Relaxed crystal structures

BaRhIn3Sn (Pmma), relaxed in r2SCAN:
{"group": "Pmma", "cell": {"a": 8.774, "b": 4.422, "c": 8.082}, "sites": [["Ba", "2e", 0.25, 0, 0.3965], ["Rh", "2e", 0.25, 0, 0.8317], ["In", "2a", 0, 0, 0], ["In", "4j", 0.0729, 0.5, 0.7085], ["Sn", "2f", 0.25, 0.5, 0.0582]]}

BaCuSn2 (Cmcm), relaxed in r2SCAN:
{"group": "Cmcm", "cell": {"a": 4.842, "b": 19.434, "c": 4.666}, "sites": [["Ba", "4c", 0, 0.1089, 0.25], ["Cu", "4c", 0, 0.3204, 0.25], ["Sn", "4c", 0, 0.4567, 0.25], ["Sn", "4c", 0, 0.7495, 0.25]]}

BaCuSn2 (Cmcm), relaxed in LDA:
{"group": "Cmcm", "cell": {"a": 4.69, "b": 18.883, "c": 4.597}, "sites": [["Ba", "4c", 0, 0.1093, 0.25], ["Cu", "4c", 0, 0.3201, 0.25], ["Sn", "4c", 0, 0.4563, 0.25], ["Sn", "4c", 0, 0.7498, 0.25]]}

BaRhSn4 (Pmma), relaxed in r2SCAN:
{"group": "Pmma", "cell": {"a": 9.393, "b": 4.332, "c": 8.279}, "sites": [["Ba", "2e", 0.25, 0, 0.3981], ["Rh", "2e", 0.25, 0, 0.8663], ["Sn", "2a", 0, 0, 0], ["Sn", "4j", 0.0915, 0.5, 0.7183], ["Sn", "2f", 0.25, 0.5, 0.0733]]}

Ba2Ag3InSn4 (P-4m2), relaxed in r2SCAN:
{"group": "P-4m2", "cell": {"a": 4.755, "c": 12.175}, "sites": [["Ba", "2g", 0, 0.5, 0.2517], ["Ag", "1a", 0, 0, 0], ["Ag", "2g", 0, 0.5, 0.6328], ["In", "1b", 0.5, 0.5, 0], ["Sn", "1c", 0.5, 0.5, 0.5], ["Sn", "1d", 0, 0, 0.5], ["Sn", "2g", 0, 0.5, 0.8606]]}

Ba2Ag3InSn4 (P-4m2), relaxed in r2SCAN:
{"group": "P-4m2", "cell": {"a": 4.851, "c": 11.895}, "sites": [["Ba", "2g", 0, 0.5, 0.2588], ["Ag", "1a", 0, 0, 0], ["In", "1b", 0.5, 0.5, 0], ["Ag", "1c", 0.5, 0.5, 0.5], ["Ag", "1d", 0, 0, 0.5], ["Sn", "2g", 0, 0.5, 0.6199], ["Sn", "2g", 0, 0.5, 0.8625]]}

Ba2Pd2Sn (Fdd2), relaxed in r2SCAN:
{"group": "Fdd2", "cell": {"a": 11.095, "b": 16.583, "c": 6.209}, "sites": [["Ba", "16b", 0.0806, 0.2013, 0], ["Pd", "16b", 0.0878, 0.1259, 0.5004], ["Sn", "8a", 0, 0, 0.2616]]}

Ba2Pd2Sn (Immm), no spin, relaxed in r2SCAN:
{"group": "Immm", "cell": {"a": 9.986, "b": 6.015, "c": 4.688}, "sites": [["Ba", "4f", 0.1992, 0.5, 0], ["Pd", "4h", 0, 0.2553, 0.5], ["Sn", "2a", 0, 0, 0]]}

Ba2Ag3InSn4 (C2), relaxed in r2SCAN:
{"group": "C2", "cell": {"a": 6.891, "b": 6.877, "c": 11.81, "beta": 88.37}, "sites": [["Ba", "4c", 0.7569, 0.245, 0.2594], ["Ag", "2a", 0, 0.0321, 0], ["In", "2a", 0, 0.4659, 0], ["Ag", "2b", 0, 0.5122, 0.5], ["Ag", "2b", 0, 0.9717, 0.5], ["Sn", "4c", 0.7615, 0.2424, 0.6198], ["Sn", "4c", 0.7163, 0.2505, 0.8651]]}
